Relaxed structures: Fm-3m CsH(110) on Pm-3m LaAlO3(110)

3 cells of CsH(110) on 4 of LaAlO3(110), with [1-1-2] along [001]; the film is strained by −2.4% and −2.4% in the plane and +1.4% along its normal. The learned potential PET-MAD placed the film on the substrate, for up to three pairs of terminations. DFT then relaxed up to 6 Å on each side of the interface, with the rest of the substrate held and the rest of the film rigid, and the same atoms of each slab alone.

The interface (28 Al, 27 Cs, 27 H, 28 La and 84 O atoms), relaxed in r2SCAN+rVV10:
194
Lattice="7.5497 0 0 0 10.6769 0 0 0 51.2" pbc="T T F"
O 1.888 4.324 6.615
O 5.663 4.324 6.615
O 1.888 9.662 6.615
O 5.663 9.662 6.615
O 0.001 2.528 7.516
O 3.776 2.528 7.516
O 0.001 7.867 7.516
O 3.776 7.867 7.516
La 0.001 5.275 7.58
La 3.776 5.275 7.58
La 0.001 10.613 7.58
La 3.776 10.613 7.58
Al 1.889 2.824 7.689
Al 5.664 2.824 7.689
Al 1.889 8.163 7.689
Al 5.664 8.163 7.689
O 1.889 1.278 8.824
O 5.664 1.278 8.824
O 1.889 6.617 8.824
O 5.664 6.617 8.824
O 1.887 3.895 9.141
O 5.662 3.895 9.141
O 1.887 9.234 9.141
O 5.662 9.234 9.141
O 0 0.019 10.3
Al 1.888 0.003 10.299
O 3.775 0.019 10.3
Al 5.663 0.003 10.299
La 3.773 2.647 10.325
La 7.548 2.647 10.325
Al 1.888 5.342 10.299
Al 5.663 5.342 10.299
O 0 5.357 10.3
O 3.775 5.357 10.3
La 3.773 7.986 10.325
La 7.548 7.986 10.325
O 1.888 1.38 11.593
O 5.663 1.38 11.593
O 1.888 6.718 11.593
O 5.663 6.718 11.593
O 1.89 4.064 11.708
O 5.664 4.064 11.708
O 1.89 9.403 11.708
O 5.664 9.403 11.708
La 0 0 12.976
La 3.775 0 12.976
O 0 2.669 12.976
Al 1.887 2.669 12.976
O 3.775 2.669 12.976
Al 5.662 2.669 12.976
La 0 5.338 12.976
La 3.775 5.338 12.976
O 0 8.008 12.976
Al 1.887 8.008 12.976
O 3.775 8.008 12.976
Al 5.662 8.008 12.976
O 1.887 1.335 14.31
O 5.662 1.335 14.31
O 1.887 4.004 14.31
O 5.662 4.004 14.31
O 1.887 6.673 14.31
O 5.662 6.673 14.31
O 1.887 9.342 14.31
O 5.662 9.342 14.31
O 0 0 15.645
Al 1.887 0 15.645
O 3.775 0 15.645
Al 5.662 0 15.645
La 0 2.669 15.645
La 3.775 2.669 15.645
O 0 5.338 15.645
Al 1.887 5.338 15.645
O 3.775 5.338 15.645
Al 5.662 5.338 15.645
La 0 8.008 15.645
La 3.775 8.008 15.645
O 1.887 1.335 16.979
O 5.662 1.335 16.979
O 1.887 4.004 16.979
O 5.662 4.004 16.979
O 1.887 6.673 16.979
O 5.662 6.673 16.979
O 1.887 9.342 16.979
O 5.662 9.342 16.979
La 0 0 18.314
La 3.775 0 18.314
O 0 2.669 18.314
Al 1.887 2.669 18.314
O 3.775 2.669 18.314
Al 5.662 2.669 18.314
La 0 5.338 18.314
La 3.775 5.338 18.314
O 0 8.008 18.314
Al 1.887 8.008 18.314
O 3.775 8.008 18.314
Al 5.662 8.008 18.314
O 5.685 4.043 19.612
O 1.861 4.064 19.588
O 1.856 9.382 19.612
O 5.695 9.397 19.594
O 1.893 1.386 19.726
O 5.659 1.372 19.683
O 1.902 6.71 19.679
O 5.648 6.713 19.705
O 3.767 10.64 20.939
Al 5.639 0.005 20.978
O 0.009 0.067 21.025
La 3.808 2.621 21.012
La 7.529 2.662 20.969
Al 1.891 5.343 20.961
O 3.78 5.307 20.989
Al 5.662 5.331 21
O 7.546 5.392 21.009
La 0.017 7.981 20.967
La 3.747 8.021 20.998
Al 1.908 10.665 21.021
O 1.877 3.946 22.181
O 5.694 3.907 22.224
O 1.835 9.231 22.226
O 5.699 9.279 22.177
O 5.593 1.275 22.395
O 1.941 6.624 22.384
O 1.976 1.237 22.529
O 5.586 6.6 22.465
Al 5.646 8.146 23.546
O 0.052 2.539 23.632
Al 1.899 2.813 23.564
La 3.74 5.313 23.601
La 7.506 10.623 23.571
O 3.761 2.686 23.692
Al 5.69 2.76 23.72
La 0.055 5.28 23.684
O 7.486 7.841 23.661
O 3.804 7.984 23.73
Al 1.871 8.083 23.705
La 3.834 0.056 23.948
O 1.85 4.112 24.836
O 5.723 4.399 24.758
O 5.713 9.442 24.841
O 1.753 9.621 24.805
H 5.689 1.543 24.98
H 1.902 6.831 24.994
H 3.451 0.729 26.284
Cs 0.655 1.469 26.741
Cs 7.385 8.069 26.71
Cs 3.941 3.624 26.815
Cs 3.602 8.44 26.837
H 5.067 6.298 28.48
Cs 0.035 4.719 28.697
H 7.209 10.1 28.772
H 2.162 2.696 29.044
Cs 4.59 0.776 29.066
H 6.09 2.866 30.643
Cs 3.578 4.701 30.929
Cs 6.106 8.07 30.948
H 0.965 6.237 30.996
Cs 1.007 0.869 31.076
H 3.575 9.805 31.155
Cs 4.805 0.951 33.238
H 2.289 2.731 33.238
Cs 7.322 4.51 33.238
H 4.805 6.289 33.238
Cs 2.289 8.069 33.238
H 7.322 9.848 33.238
Cs 1.03 0.951 35.501
H 6.064 2.731 35.501
Cs 3.547 4.51 35.501
H 1.03 6.289 35.501
Cs 6.064 8.069 35.501
H 3.547 9.848 35.501
Cs 4.805 0.951 37.765
H 2.289 2.731 37.765
Cs 7.322 4.51 37.765
H 4.805 6.289 37.765
Cs 2.289 8.069 37.765
H 7.322 9.848 37.765
Cs 1.03 0.951 40.028
H 6.064 2.731 40.028
Cs 3.547 4.51 40.028
H 1.03 6.289 40.028
Cs 6.064 8.069 40.028
H 3.547 9.848 40.028
Cs 4.817 0.961 42.293
Cs 7.333 4.52 42.293
Cs 2.3 8.079 42.293
H 2.281 2.722 42.424
H 4.798 6.281 42.424
H 7.314 9.84 42.424
H 6.071 2.75 44.383
H 1.038 6.309 44.383
H 3.554 9.868 44.383
Cs 1.03 0.948 44.563
Cs 3.546 4.507 44.563
Cs 6.063 8.066 44.563

The strained slab of Fm-3m CsH(110) alone (27 Cs and 27 H atoms), relaxed in r2SCAN+rVV10:
54
Lattice="7.5497 0 0 0 10.6769 0 0 0 32" pbc="T T F"
Cs 0.978 0.877 6.925
Cs 3.513 4.442 6.916
Cs 6.016 8 6.921
H 6.102 2.783 7.176
H 1.063 6.347 7.155
H 3.587 9.904 7.163
H 2.253 2.677 9.057
H 4.77 6.231 9.057
H 7.287 9.793 9.069
Cs 4.83 0.973 9.276
Cs 7.355 4.546 9.261
Cs 2.326 8.087 9.255
Cs 1.033 0.935 11.462
Cs 3.545 4.492 11.455
Cs 6.062 8.044 11.468
H 6.075 2.735 11.574
H 1.043 6.296 11.574
H 3.555 9.851 11.567
Cs 4.814 0.938 13.759
H 2.297 2.717 13.759
Cs 7.33 4.497 13.759
H 4.814 6.276 13.759
Cs 2.297 8.056 13.759
H 7.33 9.835 13.759
Cs 1.039 0.938 16.023
H 6.072 2.717 16.023
Cs 3.556 4.497 16.023
H 1.039 6.276 16.023
Cs 6.072 8.056 16.023
H 3.556 9.835 16.023
Cs 4.814 0.938 18.286
H 2.297 2.717 18.286
Cs 7.33 4.497 18.286
H 4.814 6.276 18.286
Cs 2.297 8.056 18.286
H 7.33 9.835 18.286
Cs 1.039 0.938 20.549
H 6.072 2.717 20.549
Cs 3.556 4.497 20.549
H 1.039 6.276 20.549
Cs 6.072 8.056 20.549
H 3.556 9.835 20.549
Cs 4.826 0.947 22.815
Cs 7.342 4.506 22.815
Cs 2.309 8.065 22.815
H 2.29 2.708 22.945
H 4.806 6.267 22.945
H 7.323 9.826 22.945
H 6.08 2.736 24.905
H 1.047 6.295 24.905
H 3.563 9.854 24.905
Cs 1.038 0.935 25.084
Cs 3.555 4.494 25.084
Cs 6.072 8.053 25.084
